Relaxed structures: C2221 BaNb2O6(001) on R-3m KLaO2(0001)

1 cell of BaNb2O6(001) on 4 of KLaO2(0001), with [110] along [1-210]; the film is strained by +4.8% and −4.4% in the plane and +0.0% along its normal. The learned potential PET-MAD placed the film on the substrate, for up to three pairs of terminations. DFT then relaxed up to 6 Å on each side of the interface, with the rest of the substrate held and the rest of the film rigid, and the same atoms of each slab alone.

The interface (8 Ba, 12 K, 12 La, 16 Nb and 72 O atoms), relaxed in r2SCAN+rVV10:
120
Lattice="-7.4066 0 0 3.7033 -6.4143 0 0 0 51.2" pbc="T T F"
K -2.017 -3.305 6.872
K -3.869 -0.098 6.872
O -0.113 -4.34 8.435
O -1.964 -1.133 8.435
O -3.646 -4.242 8.63
O -5.497 -1.035 8.63
La 1.856 -5.339 9.573
La 0.004 -2.132 9.573
La -1.868 -5.351 9.814
La -3.72 -2.144 9.814
O 0.042 -6.388 10.949
O -1.809 -3.181 10.949
O 1.79 -3.244 10.87
O -0.061 -0.036 10.87
K -3.703 -4.276 12.775
K 0 -4.276 12.775
K -5.555 -1.069 12.775
K -1.852 -1.069 12.775
O -1.852 -5.345 14.659
O 1.852 -5.345 14.659
O -3.703 -2.138 14.659
O 0 -2.138 14.659
La -1.852 -3.207 15.858
La 1.852 -3.207 15.858
La -3.703 0 15.858
La 0 0 15.858
O -3.703 -4.276 17.056
O 0 -4.276 17.056
O -5.555 -1.069 17.056
O -1.852 -1.069 17.056
K -1.852 -5.345 18.941
K 1.852 -5.345 18.941
K -3.703 -2.138 18.941
K 0 -2.138 18.941
O -3.766 -0.039 20.69
O -1.986 -3.283 20.819
O -5.451 -3.19 20.849
O -3.636 -6.332 20.855
La 0.057 -4.257 21.783
La -1.808 -1.031 21.793
La -5.551 -1.068 22.11
La -3.698 -4.274 22.341
O -0.043 -2.166 22.673
O 1.804 -5.369 22.765
O -1.844 -5.54 23.636
O -3.864 -2.033 23.634
K -1.206 -2.836 24.728
K 0.685 -6.017 24.819
O -3.453 -4.132 25.137
O 1.246 -3.299 25.313
O -0.384 -0.48 25.312
Nb -2.635 -5.816 25.606
Nb -4.502 -2.582 25.608
O -4.975 -0.735 25.926
O -0.959 -4.52 26.584
O -2.542 -1.778 26.584
O 1.645 -5.465 27.013
Nb 0.618 -3.916 27.366
Nb -1.229 -0.714 27.364
O -3.175 -5.851 27.49
O -4.802 -3.031 27.492
O 0.103 -2.079 27.732
Ba -5.044 -0.775 28.906
Ba -2.628 -3.655 29.01
O 0.152 -4.522 29.116
O -1.988 -0.812 29.116
O -0.173 -2.234 30.417
O -3.37 -5.879 30.477
O -4.93 -3.188 30.482
Nb 0.767 -3.839 30.963
Nb -1.094 -0.599 30.96
O 1.242 -5.696 31.339
O -1.186 -4.468 31.617
O -2.608 -1.998 31.621
O -5.14 -0.834 31.861
Nb -2.353 -5.661 32.442
Nb -4.21 -2.455 32.439
O 1.157 -3.28 32.74
O -0.404 -0.555 32.739
O -3.719 -4.288 32.823
O -1.638 -5.561 34.183
Ba 1.495 -5.547 34.223
O -3.81 -1.831 34.178
Ba -1.059 -2.752 34.303
O -3.464 -4.119 35.566
O 1.29 -3.169 35.623
O -0.268 -0.475 35.628
Nb -2.542 -5.749 36.114
Nb -4.413 -2.514 36.101
O -4.883 -0.66 36.488
O -1.028 -4.359 36.763
O -2.454 -1.891 36.762
O 1.503 -5.522 37.006
Nb 0.578 -3.905 37.589
Nb -1.284 -0.7 37.58
O -3.232 -5.8 37.889
O -4.805 -3.082 37.883
O 0.074 -2.072 37.97
O 0.164 -4.53 39.322
O -1.999 -0.795 39.327
Ba -2.577 -3.602 39.441
Ba -5.134 -0.814 39.366
O -3.466 -5.87 40.76
O -4.978 -3.253 40.758
O -0.204 -2.245 40.783
Nb 0.743 -3.887 41.166
Nb -1.148 -0.606 41.166
O 1.162 -5.734 41.654
O -1.263 -4.507 41.847
O -2.696 -2.029 41.848
O -5.257 -0.884 42.14
Nb -2.417 -5.699 42.801
Nb -4.303 -2.435 42.802
O 1.151 -3.331 43.06
O -0.467 -0.528 43.06
O -3.697 -4.261 43.275
Ba -1.262 -2.854 44.006
Ba 1.208 -5.708 44.186
O -1.473 -5.481 44.361
O -3.645 -1.724 44.362

The strained slab of C2221 BaNb2O6(001) alone (8 Ba, 16 Nb and 48 O atoms), relaxed in r2SCAN+rVV10:
72
Lattice="-7.4066 0 0 3.7033 -6.4143 0 0 0 33.6" pbc="T T F"
O -3.399 -4.102 7.209
O 1.274 -3.289 7.517
O -0.359 -0.461 7.517
O -4.979 -0.738 7.594
Nb -2.631 -5.755 7.915
Nb -4.448 -2.611 7.915
O -1.101 -4.549 8.668
O -2.638 -1.889 8.671
O 1.599 -5.493 9.083
Nb 0.515 -3.946 9.278
Nb -1.306 -0.791 9.275
O -3.121 -5.88 9.685
O -4.801 -2.974 9.685
O 0.018 -2.129 9.782
O 0.138 -4.512 11.151
Ba -2.542 -3.607 11.183
O -1.984 -0.831 11.151
Ba -4.994 -0.748 11.183
O -3.405 -5.901 12.516
O -4.965 -3.211 12.521
O -0.208 -2.256 12.456
Nb 0.732 -3.862 13.002
Nb -1.129 -0.622 12.998
O 1.207 -5.719 13.378
O -1.221 -4.491 13.656
O -2.643 -2.02 13.66
O -5.175 -0.857 13.9
Nb -2.388 -5.684 14.481
Nb -4.245 -2.477 14.477
O 1.123 -3.302 14.779
O -0.439 -0.577 14.778
O -3.753 -4.311 14.862
O -1.673 -5.584 16.221
O -3.844 -1.854 16.217
Ba 1.46 -5.569 16.262
Ba -1.094 -2.774 16.342
O -3.499 -4.141 17.605
O 1.255 -3.192 17.662
O -0.302 -0.497 17.667
Nb -4.448 -2.536 18.14
Nb -2.577 -5.771 18.153
O -4.918 -0.683 18.526
O -1.063 -4.382 18.802
O -2.489 -1.913 18.8
O 1.469 -5.545 19.045
Nb 0.544 -3.927 19.628
Nb -1.319 -0.723 19.618
O -3.267 -5.822 19.928
O -4.84 -3.104 19.922
O 0.039 -2.095 20.009
O 0.129 -4.552 21.361
Ba -5.169 -0.837 21.404
O -2.034 -0.817 21.366
Ba -2.612 -3.625 21.48
O -3.501 -5.892 22.799
O -5.013 -3.275 22.797
O -0.239 -2.268 22.822
Nb 0.708 -3.909 23.205
Nb -1.183 -0.628 23.205
O 1.127 -5.756 23.693
O -1.297 -4.529 23.886
O -2.731 -2.051 23.887
O -5.291 -0.907 24.179
Nb -2.452 -5.721 24.839
Nb -4.338 -2.458 24.84
O 1.116 -3.354 25.098
O -0.501 -0.551 25.099
O -3.732 -4.284 25.313
Ba -1.296 -2.877 26.045
Ba 1.173 -5.731 26.225
O -1.507 -5.504 26.399
O -3.68 -1.746 26.401

The interface (8 Ba, 12 K, 12 La, 16 Nb and 72 O atoms), relaxed in r2SCAN+rVV10:
120
Lattice="-7.4066 0 0 3.7033 -6.4143 0 0 0 53.76" pbc="T T F"
K -2.017 -3.305 7.31
K -3.869 -0.098 7.31
O -0.113 -4.34 8.873
O -1.964 -1.133 8.873
O -3.646 -4.242 9.068
O -5.497 -1.035 9.068
La 1.856 -5.339 10.012
La 0.004 -2.132 10.012
La -1.868 -5.351 10.252
La -3.72 -2.144 10.252
O 1.79 -3.244 11.308
O -0.061 -0.036 11.308
O 0.042 -6.388 11.387
O -1.809 -3.181 11.387
K -3.703 -4.276 13.214
K 0 -4.276 13.214
K -5.555 -1.069 13.214
K -1.852 -1.069 13.214
O -1.852 -5.345 15.098
O 1.852 -5.345 15.098
O -3.703 -2.138 15.098
O 0 -2.138 15.098
La -1.852 -3.207 16.296
La 1.852 -3.207 16.296
La -3.703 0 16.296
La 0 0 16.296
O -3.703 -4.276 17.495
O 0 -4.276 17.495
O -5.555 -1.069 17.495
O -1.852 -1.069 17.495
K -1.852 -5.345 19.379
K 1.852 -5.345 19.379
K -3.703 -2.138 19.379
K 0 -2.138 19.379
O -3.674 -6.365 21.213
O -0.009 -6.362 21.172
O -1.85 -3.266 21.294
O 1.852 -3.23 21.294
La -5.509 -1.063 22.334
La -1.84 -1.051 22.323
La 0.009 -4.274 22.534
La -3.737 -4.3 22.66
O 1.794 -5.452 23.506
O -3.678 -2.05 23.509
O -1.807 -5.409 23.742
O 0.011 -2.008 23.666
K -1.986 -2.922 25.256
Ba -6.311 -0.669 25.753
O -3.978 -4.482 25.925
K 1.111 -6.042 25.985
O 1.051 -3.43 26.929
O -4.146 -1.665 27.137
Nb -4.391 -3.556 27.402
O -0.895 -1.564 27.365
O -2.423 -3.75 27.978
Nb -0.541 -3.488 28.049
O -0.241 -5.32 28.484
O 2.605 -5.226 28.545
O -6.206 -0.402 28.549
Nb -0.657 -0.539 29.084
Nb -4.418 -0.863 29.174
O -4.683 -2.711 29.471
O -2.516 -1.012 29.512
O -0.275 -2.723 29.685
Ba -2.603 -3.699 30.892
O -4.719 -0.146 30.934
Ba 1.157 -4.662 31.031
O -0.378 -0.077 30.957
O -4.706 -2.76 32.338
O -0.409 -2.754 32.343
O -2.56 -0.937 32.278
Nb -4.437 -0.956 32.82
Nb -0.7 -0.948 32.824
O -6.261 -0.431 33.2
O -0.279 -5.36 33.481
O 2.571 -5.356 33.478
O -2.553 -3.749 33.722
Nb -4.386 -3.749 34.303
Nb -0.684 -3.744 34.299
O -4.13 -1.576 34.6
O -0.99 -1.566 34.601
O 1.149 -3.253 34.684
O -4.114 -4.419 36.043
O -1.024 -4.403 36.039
Ba -6.264 -0.725 36.084
Ba 1.148 -6.324 36.164
O 1.13 -3.558 37.427
O -4.131 -1.734 37.489
O -1.019 -1.736 37.483
Nb -4.404 -3.541 37.975
Nb -0.735 -3.539 37.962
O -2.575 -4.059 38.348
O -0.295 -5.547 38.622
O 2.556 -5.548 38.624
O -6.281 -0.744 38.867
Nb -0.738 -0.752 39.45
Nb -4.444 -0.741 39.44
O -4.705 -2.919 39.749
O -0.439 -2.916 39.744
O -2.577 -1.232 39.831
Ba 1.12 -4.553 41.195
Ba -2.546 -3.69 41.203
O -0.447 -0.077 41.2
O -4.722 -0.008 41.186
O -4.806 -2.704 42.578
O -2.602 -0.917 42.612
O -0.438 -2.719 42.717
Nb -0.739 -0.916 43.074
Nb -4.485 -0.551 43.172
O -6.332 -0.351 43.385
O -0.329 -5.256 43.822
O 2.547 -5.316 43.791
Nb -4.548 -3.485 44.228
O -2.659 -3.746 44.333
O -4.18 -1.5 44.818
Nb -0.784 -3.515 44.888
O -1.005 -1.568 44.987
O 1.272 -3.491 45.271
Ba 1.044 -6.149 45.989
O -0.938 -4.335 46.444

The strained slab of C2221 BaNb2O6(001) alone (8 Ba, 16 Nb and 48 O atoms), relaxed in r2SCAN+rVV10:
72
Lattice="-7.4066 0 0 3.7033 -6.4143 0 0 0 34.56" pbc="T T F"
O -3.893 -4.436 6.981
Ba -6.33 -0.493 7.27
O 1.091 -3.348 8.048
O -4.213 -1.621 8.341
Nb -4.344 -3.569 8.469
O -0.84 -1.501 8.534
O -2.415 -3.718 9.095
Nb -0.518 -3.477 9.135
O -0.243 -5.258 9.689
O 2.668 -5.188 9.666
O -6.195 -0.34 9.773
Nb -0.695 -0.524 10.249
Nb -4.408 -0.892 10.328
O -4.665 -2.704 10.662
O -2.508 -0.986 10.697
O -0.276 -2.694 10.785
Ba -2.585 -3.765 11.998
O -4.708 -0.138 12.101
O -0.374 -0.042 12.124
Ba 1.147 -4.618 12.15
O -2.548 -0.92 13.422
O -4.693 -2.743 13.482
O -0.397 -2.737 13.487
Nb -4.424 -0.939 13.964
Nb -0.688 -0.931 13.968
O -6.249 -0.414 14.344
O -0.267 -5.343 14.626
O 2.584 -5.339 14.622
O -2.54 -3.732 14.866
Nb -4.373 -3.732 15.447
Nb -0.672 -3.727 15.443
O -4.118 -1.559 15.744
O -0.977 -1.549 15.745
O 1.161 -3.236 15.827
O -4.102 -4.402 17.187
O -1.012 -4.386 17.183
Ba -6.252 -0.708 17.228
Ba 1.161 -6.308 17.308
O 1.142 -3.541 18.571
O -4.119 -1.717 18.633
O -1.007 -1.719 18.627
Nb -4.392 -3.525 19.119
Nb -0.722 -3.522 19.106
O -2.562 -4.042 19.492
O -0.283 -5.53 19.766
O 2.568 -5.531 19.768
O -6.269 -0.727 20.011
Nb -4.432 -0.724 20.584
Nb -0.725 -0.735 20.594
O -4.693 -2.902 20.893
O -0.426 -2.899 20.888
O -2.564 -1.215 20.975
O -1.007 -6.405 22.33
Ba 1.132 -4.536 22.339
Ba -2.534 -3.673 22.347
O -0.435 -0.06 22.345
O -4.793 -2.687 23.722
O -2.59 -0.9 23.756
O -0.426 -2.702 23.861
Nb -0.726 -0.899 24.218
Nb -4.473 -0.534 24.316
O -6.319 -0.334 24.529
O 2.559 -5.299 24.935
O -0.317 -5.239 24.966
Nb -4.535 -3.468 25.372
O -2.646 -3.729 25.477
Nb -0.772 -3.498 26.032
O -4.168 -1.483 25.962
O -0.993 -1.551 26.131
O 1.284 -3.475 26.415
Ba 1.057 -6.132 27.133
O -0.926 -4.318 27.588

The interface (8 Ba, 12 K, 12 La, 16 Nb and 72 O atoms), relaxed in r2SCAN+rVV10:
120
Lattice="-7.4066 0 0 3.7033 -6.4143 0 0 0 53.76" pbc="T T F"
K -2.017 -3.305 7.313
K -3.869 -0.098 7.313
O -0.113 -4.34 8.876
O -1.964 -1.133 8.876
O -3.646 -4.242 9.07
O -5.497 -1.035 9.07
La 1.856 -5.339 10.014
La 0.004 -2.132 10.014
La -1.868 -5.351 10.255
La -3.72 -2.144 10.255
O 1.79 -3.244 11.31
O -0.061 -0.036 11.31
O 0.042 -6.388 11.39
O -1.809 -3.181 11.39
K -3.703 -4.276 13.216
K 0 -4.276 13.216
K -5.555 -1.069 13.216
K -1.852 -1.069 13.216
O -1.852 -5.345 15.1
O 1.852 -5.345 15.1
O -3.703 -2.138 15.1
O 0 -2.138 15.1
La -1.852 -3.207 16.299
La 1.852 -3.207 16.299
La -3.703 0 16.299
La 0 0 16.299
O -3.703 -4.276 17.497
O 0 -4.276 17.497
O -5.555 -1.069 17.497
O -1.852 -1.069 17.497
K -1.852 -5.345 19.382
K 1.852 -5.345 19.382
K -3.703 -2.138 19.382
K 0 -2.138 19.382
O -5.524 -3.157 21.216
O -1.858 -3.154 21.174
O -3.699 -0.058 21.297
O 0.003 -0.022 21.296
La -3.655 -4.27 22.335
La 0.014 -4.258 22.326
La -1.84 -1.067 22.535
La -5.586 -1.092 22.664
O -1.825 -5.256 23.513
O -0.055 -2.243 23.509
O 1.866 -5.214 23.668
O -3.654 -2.203 23.742
K -0.127 -6.127 25.259
Ba -4.446 -3.88 25.754
O -5.819 -1.278 25.926
K -0.728 -2.837 25.987
O -0.788 -0.226 26.93
O -2.281 -4.876 27.138
O 0.97 -4.774 27.367
Nb -6.23 -0.352 27.404
O -4.262 -0.547 27.979
Nb -2.38 -0.286 28.05
O -2.079 -2.117 28.484
O 0.767 -2.022 28.548
O -4.341 -3.613 28.551
Nb 1.207 -3.751 29.084
Nb -2.555 -4.072 29.178
O -2.819 -5.921 29.473
O -0.651 -4.223 29.514
O 1.589 -5.934 29.685
O -2.852 -3.353 30.936
Ba -4.443 -0.495 30.895
O 1.489 -3.29 30.958
Ba -0.68 -1.458 31.032
O -2.839 -5.964 32.345
O 1.457 -5.969 32.34
O -0.688 -4.147 32.28
Nb -2.548 -4.158 32.826
Nb 1.188 -4.166 32.822
O -4.394 -3.641 33.202
O -2.116 -2.152 33.48
O 0.734 -2.156 33.483
O -4.399 -0.544 33.724
Nb -6.268 -0.54 34.301
Nb -2.566 -0.544 34.304
O -2.259 -4.776 34.603
O 0.882 -4.786 34.602
O -0.694 -0.049 34.685
O -5.928 -1.198 36.041
O -2.837 -1.214 36.045
Ba -4.391 -3.935 36.086
Ba -0.693 -3.12 36.166
O -0.675 -0.354 37.429
O -2.229 -4.946 37.485
O 0.883 -4.944 37.491
Nb -6.217 -0.335 37.964
Nb -2.547 -0.337 37.977
O -4.377 -0.855 38.35
O -2.101 -2.344 38.626
O 0.75 -2.342 38.624
O -4.374 -3.954 38.868
Nb 1.196 -3.951 39.442
Nb -2.511 -3.962 39.452
O -2.81 -6.126 39.746
O 1.457 -6.128 39.751
O -0.672 -4.442 39.833
O 1.456 -3.293 41.203
O -2.815 -3.218 41.189
Ba -0.676 -1.351 41.2
Ba -4.351 -0.482 41.204
O -2.896 -5.918 42.58
O -0.697 -4.133 42.615
O 1.469 -5.935 42.726
Nb 1.162 -4.132 43.079
Nb -2.585 -3.763 43.175
O -4.43 -3.564 43.388
O -2.124 -2.057 43.823
O 0.751 -2.114 43.793
Nb -6.346 -0.284 44.231
O -4.457 -0.547 44.338
O -2.278 -4.712 44.821
Nb -2.584 -0.315 44.89
O 0.896 -4.783 44.992
O -0.527 -0.293 45.275
Ba -0.755 -2.945 45.994
O -2.741 -1.144 46.442

The strained slab of C2221 BaNb2O6(001) alone (8 Ba, 16 Nb and 48 O atoms), relaxed in r2SCAN+rVV10:
72
Lattice="-7.4066 0 0 3.7033 -6.4143 0 0 0 34.56" pbc="T T F"
O -5.728 -1.232 6.984
Ba -4.461 -3.707 7.269
O -0.745 -0.142 8.049
O -2.345 -4.831 8.34
O 1.026 -4.71 8.533
Nb -6.18 -0.362 8.47
O -4.252 -0.513 9.1
Nb -2.356 -0.273 9.135
O -2.079 -2.055 9.686
O 0.831 -1.982 9.669
O -4.328 -3.549 9.772
Nb 1.171 -3.734 10.247
Nb -2.543 -4.099 10.331
O -2.799 -5.912 10.663
O -0.642 -4.196 10.696
O 1.592 -5.904 10.784
Ba -4.423 -0.557 12
O -2.838 -3.345 12.101
O 1.495 -3.256 12.124
Ba -0.688 -1.412 12.15
O -0.674 -4.129 13.423
O 1.471 -5.952 13.483
O -2.825 -5.946 13.488
Nb -2.535 -4.14 13.969
Nb 1.202 -4.149 13.966
O -4.38 -3.623 14.345
O -2.103 -2.134 14.623
O 0.748 -2.138 14.627
O -4.385 -0.527 14.867
Nb -6.254 -0.522 15.445
Nb -2.552 -0.527 15.448
O -2.245 -4.758 15.746
O 0.896 -4.768 15.745
O -0.68 -0.032 15.829
Ba -4.377 -3.917 17.229
O -5.914 -1.181 17.184
O -2.823 -1.197 17.189
Ba -0.68 -3.103 17.309
O -2.216 -4.928 18.629
O 0.896 -4.927 18.634
O -0.661 -0.336 18.572
Nb -6.203 -0.317 19.107
Nb -2.534 -0.32 19.12
O -4.363 -0.837 19.494
O -2.087 -2.326 19.769
O 0.764 -2.325 19.768
O -4.36 -3.937 20.012
Nb -2.497 -3.944 20.595
Nb 1.209 -3.933 20.585
O -2.796 -6.108 20.889
O 1.471 -6.111 20.895
O -0.658 -4.424 20.976
O 1.47 -3.276 22.346
O -2.801 -3.201 22.332
Ba -0.662 -1.333 22.343
Ba -4.337 -0.465 22.347
O -2.882 -5.9 23.723
O -0.683 -4.116 23.758
O 1.483 -5.917 23.869
Nb 1.175 -4.114 24.222
Nb -2.571 -3.745 24.318
O -4.416 -3.547 24.531
O 0.765 -2.096 24.936
O -2.111 -2.039 24.967
Nb -6.332 -0.267 25.375
O -4.443 -0.53 25.482
O -2.264 -4.694 25.964
Nb -2.57 -0.298 26.034
O 0.91 -4.765 26.136
O -0.514 -0.276 26.418
Ba -0.741 -2.928 27.137
O -2.727 -1.126 27.585
